Relaxed surfaces of NiCo3 (Pm-3m)

Miller indices refer to the conventional cell with roughly a = 3.5 Å. A slab's termination, or an adsorbate's site, needn't be the most stable one. Unless it was free, the lattice is the bulk crystal's, which may come from another functional.

A (111) slab (15 Co and 5 Ni atoms, net moment 31.5 μB), relaxed in r2SCAN:
20
Lattice="4.947 0 0 2.4735 4.2842 0 0 0 22.0984" pbc="T T F"
Ni 0 0 7.01
Co 3.721 2.148 7.076
Co 6.173 2.148 7.076
Co 4.947 4.272 7.076
Co 1.235 0.713 9.006
Co 3.712 0.713 9.006
Co 2.474 2.858 9.006
Ni 4.947 2.856 9.037
Ni 2.474 1.428 11.049
Co 4.947 1.428 11.049
Co 3.71 3.57 11.049
Co 6.184 3.57 11.049
Ni 0 0 13.061
Co 3.712 2.143 13.093
Co 6.182 2.143 13.093
Co 4.947 4.282 13.093
Co 1.226 0.708 15.022
Co 3.721 0.708 15.022
Co 2.474 2.869 15.022
Ni 4.947 2.856 15.089

A (111) slab with H2O added as an adsorbate (45 Co, 2 H, 15 Ni and 1 O atoms, net moment 95.3 μB), relaxed in r2SCAN with the first 36 atoms held:
63
Lattice="7.4205 4.2842 0 0 8.5685 0 0 0 22.0984" pbc="T T F"
Ni 0 0 5.76
Co 1.226 2.148 5.826
Co 3.721 2.148 5.826
Co 0 4.272 5.826
Ni 2.474 4.284 5.76
Co 4.947 4.272 5.826
Co 1.248 6.433 5.826
Co 3.699 6.433 5.826
Co 6.195 6.433 5.826
Co 2.474 8.556 5.826
Ni 4.947 8.568 5.76
Co 6.173 10.717 5.826
Co 1.235 0.713 7.756
Ni 0 2.856 7.787
Co 2.474 2.858 7.756
Ni 4.947 2.856 7.787
Co 1.239 4.997 7.756
Co 3.708 4.997 7.756
Co 6.186 4.997 7.756
Co 0 7.143 7.756
Ni 2.474 7.14 7.787
Co 4.947 7.143 7.756
Co 3.712 9.281 7.756
Co 6.182 9.281 7.756
Co 0 1.428 9.799
Ni 2.474 1.428 9.799
Co 1.237 3.57 9.799
Co 3.71 3.57 9.799
Co 6.184 3.57 9.799
Ni 0 5.712 9.799
Co 2.474 5.712 9.799
Ni 4.947 5.712 9.799
Co 1.237 7.854 9.799
Co 3.71 7.854 9.799
Co 6.184 7.854 9.799
Co 4.947 9.997 9.799
Co 1.233 2.144 11.839
Co 3.709 2.145 11.833
Co 0 4.278 11.83
Ni 2.478 4.287 11.802
Co 4.949 4.284 11.834
Co 3.711 6.429 11.833
Co 6.187 6.428 11.839
Ni 0 8.554 11.832
Co 2.472 8.568 11.834
Ni 4.943 8.571 11.802
Co 1.225 6.433 11.863
Co 6.196 10.717 11.863
Co 1.239 0.724 13.763
Ni 0 2.859 13.84
Co 2.472 2.871 13.772
Ni 4.924 2.861 13.814
Co 1.256 4.981 13.753
Co 3.697 4.997 13.77
Co 6.181 5.008 13.763
Ni 2.497 7.145 13.814
Co 4.949 7.155 13.772
Co 3.723 9.281 13.77
Co 6.165 9.265 13.753
Co 0 7.17 13.896
O 0 7.062 16.075
H 0.772 6.535 16.322
H 6.649 10.819 16.322

A (111) slab with H2O added as an adsorbate (45 Co, 2 H, 15 Ni and 1 O atoms, net moment 95.3 μB), relaxed in r2SCAN with the first 36 atoms held:
63
Lattice="7.4205 4.2842 0 0 8.5685 0 0 0 22.0984" pbc="T T F"
Ni 0 0 5.76
Co 1.226 2.148 5.826
Co 3.721 2.148 5.826
Co 0 4.272 5.826
Ni 2.474 4.284 5.76
Co 4.947 4.272 5.826
Co 1.248 6.433 5.826
Co 3.699 6.433 5.826
Co 6.195 6.433 5.826
Co 2.474 8.556 5.826
Ni 4.947 8.568 5.76
Co 6.173 10.717 5.826
Co 1.235 0.713 7.756
Ni 0 2.856 7.787
Co 2.474 2.858 7.756
Ni 4.947 2.856 7.787
Co 1.239 4.997 7.756
Co 3.708 4.997 7.756
Co 6.186 4.997 7.756
Co 0 7.143 7.756
Ni 2.474 7.14 7.787
Co 4.947 7.143 7.756
Co 3.712 9.281 7.756
Co 6.182 9.281 7.756
Co 0 1.428 9.799
Ni 2.474 1.428 9.799
Co 1.237 3.57 9.799
Co 3.71 3.57 9.799
Co 6.184 3.57 9.799
Ni 0 5.712 9.799
Co 2.474 5.712 9.799
Ni 4.947 5.712 9.799
Co 1.237 7.854 9.799
Co 3.71 7.854 9.799
Co 6.184 7.854 9.799
Co 4.947 9.997 9.799
Ni 0.007 0.003 11.798
Co 1.242 2.143 11.841
Ni 2.468 4.288 11.802
Co 1.235 6.427 11.837
Co 3.711 6.424 11.838
Co 6.184 6.425 11.836
Co 2.477 8.571 11.841
Ni 4.947 8.561 11.8
Co 7.42 8.569 11.836
Co 3.731 2.153 11.864
Co 4.948 4.261 11.86
Co 6.165 10.723 11.859
Ni 0 2.856 13.841
Co 2.461 2.877 13.762
Co 1.242 4.997 13.769
Co 3.697 5.011 13.759
Co 6.205 5.009 13.754
Ni 2.473 7.139 13.84
Co 4.95 7.145 13.77
Co 0.018 7.151 13.757
Co 1.228 9.277 13.769
Co 3.724 9.26 13.76
Co 6.19 9.262 13.756
Ni 4.943 2.854 14.002
O 4.995 11.431 16.135
H 5.218 3.774 16.367
H 5.779 10.91 16.358

A (111) slab with NH3 added as an adsorbate (45 Co, 3 H, 1 N and 15 Ni atoms, net moment 95.3 μB), relaxed in r2SCAN with the first 36 atoms held:
64
Lattice="7.4205 4.2842 0 0 8.5685 0 0 0 22.0984" pbc="T T F"
Ni 0 0 5.76
Co 1.226 2.148 5.826
Co 3.721 2.148 5.826
Co 0 4.272 5.826
Ni 2.474 4.284 5.76
Co 4.947 4.272 5.826
Co 1.248 6.433 5.826
Co 3.699 6.433 5.826
Co 6.195 6.433 5.826
Co 2.474 8.556 5.826
Ni 4.947 8.568 5.76
Co 6.173 10.717 5.826
Co 1.235 0.713 7.756
Ni 0 2.856 7.787
Co 2.474 2.858 7.756
Ni 4.947 2.856 7.787
Co 1.239 4.997 7.756
Co 3.708 4.997 7.756
Co 6.186 4.997 7.756
Co 0 7.143 7.756
Ni 2.474 7.14 7.787
Co 4.947 7.143 7.756
Co 3.712 9.281 7.756
Co 6.182 9.281 7.756
Co 0 1.428 9.799
Ni 2.474 1.428 9.799
Co 1.237 3.57 9.799
Co 3.71 3.57 9.799
Co 6.184 3.57 9.799
Ni 0 5.712 9.799
Co 2.474 5.712 9.799
Ni 4.947 5.712 9.799
Co 1.237 7.854 9.799
Co 3.71 7.854 9.799
Co 6.184 7.854 9.799
Co 4.947 9.997 9.799
Co 1.233 2.142 11.831
Co 0.002 4.283 11.833
Ni 2.473 4.279 11.801
Ni 7.4 4.296 11.835
Co 1.239 6.431 11.837
Co 3.704 6.43 11.833
Co 2.471 8.564 11.837
Ni 4.951 8.572 11.801
Co 3.712 10.709 11.833
Co 6.183 10.714 11.831
Co 4.958 4.293 11.866
Co 6.182 6.413 11.866
Ni 0.019 2.873 13.812
Co 2.479 2.868 13.769
Co 1.25 4.994 13.772
Co 3.685 4.993 13.753
Co 0.009 7.129 13.759
Ni 2.471 7.142 13.844
Co 4.94 7.165 13.753
Co 1.252 9.281 13.758
Co 3.721 9.274 13.773
Co 6.177 9.272 13.769
Ni 4.942 11.401 13.811
Co 6.211 4.984 13.936
N 6.128 5.023 16.036
H 5.321 4.509 16.375
H 6.962 4.584 16.413
H 6.078 5.972 16.395

A (111) slab with NH3 added as an adsorbate (45 Co, 3 H, 1 N and 15 Ni atoms, net moment 95.4 μB), relaxed in r2SCAN with the first 36 atoms held:
64
Lattice="7.4205 4.2842 0 0 8.5685 0 0 0 22.0984" pbc="T T F"
Ni 0 0 5.76
Co 1.226 2.148 5.826
Co 3.721 2.148 5.826
Co 0 4.272 5.826
Ni 2.474 4.284 5.76
Co 4.947 4.272 5.826
Co 1.248 6.433 5.826
Co 3.699 6.433 5.826
Co 6.195 6.433 5.826
Co 2.474 8.556 5.826
Ni 4.947 8.568 5.76
Co 6.173 10.717 5.826
Co 1.235 0.713 7.756
Ni 0 2.856 7.787
Co 2.474 2.858 7.756
Ni 4.947 2.856 7.787
Co 1.239 4.997 7.756
Co 3.708 4.997 7.756
Co 6.186 4.997 7.756
Co 0 7.143 7.756
Ni 2.474 7.14 7.787
Co 4.947 7.143 7.756
Co 3.712 9.281 7.756
Co 6.182 9.281 7.756
Co 0 1.428 9.799
Ni 2.474 1.428 9.799
Co 1.237 3.57 9.799
Co 3.71 3.57 9.799
Co 6.184 3.57 9.799
Ni 0 5.712 9.799
Co 2.474 5.712 9.799
Ni 4.947 5.712 9.799
Co 1.237 7.854 9.799
Co 3.71 7.854 9.799
Co 6.184 7.854 9.799
Co 4.947 9.997 9.799
Ni 0.008 0.004 11.799
Co 1.239 2.144 11.838
Ni 2.466 4.289 11.799
Co 1.234 6.428 11.838
Co 3.71 6.423 11.838
Co 6.184 6.423 11.838
Co 2.476 8.57 11.838
Ni 4.947 8.56 11.799
Co 7.418 8.57 11.838
Co 3.731 2.154 11.862
Co 4.947 4.26 11.862
Co 6.163 10.723 11.862
Co 1.232 0.711 13.768
Ni 0 2.856 13.846
Co 2.459 2.869 13.756
Co 1.242 4.995 13.768
Co 3.692 5.004 13.756
Co 6.202 5.004 13.756
Ni 2.474 7.14 13.846
Co 4.947 7.146 13.768
Co 0.014 7.154 13.756
Co 3.714 9.263 13.756
Co 6.18 9.263 13.756
Ni 4.947 2.856 14.084
N 4.947 2.856 16.106
H 4.099 3.283 16.464
H 5.741 3.377 16.464
H 5.002 10.477 16.464
